Relaxed crystal structures

RbBF4 (R3m), relaxed in r2SCAN:
{"group": "R3m", "cell": {"a": 5.624, "c": 10.237}, "sites": [["B", "3a", 0, 0, 0], ["Rb", "3a", 0, 0, 0.4153], ["F", "3a", 0, 0, 0.1371], ["F", "9b", -0.1361, 0.1361, -0.044]]}

RbSiF5 (R32), relaxed in r2SCAN:
{"group": "R32", "cell": {"a": 6.71, "c": 8.978}, "sites": [["Si", "3a", 0, 0, 0], ["Rb", "3b", 0, 0, 0.5], ["F", "6c", 0, 0, 0.1852], ["F", "9d", 0.2416, 0, 0]]}

RbMgF3 (P63/mmc), relaxed in r2SCAN:
{"group": "P6_3/mmc", "cell": {"a": 5.853, "c": 9.629}, "sites": [["Rb", "2a", 0, 0, 0], ["Rb", "2c", "1/3", "2/3", 0.25], ["Mg", "4f", "1/3", "2/3", 0.6097], ["F", "6g", 0.5, 0, 0], ["F", "6h", -0.1866, -0.3732, 0.25]]}
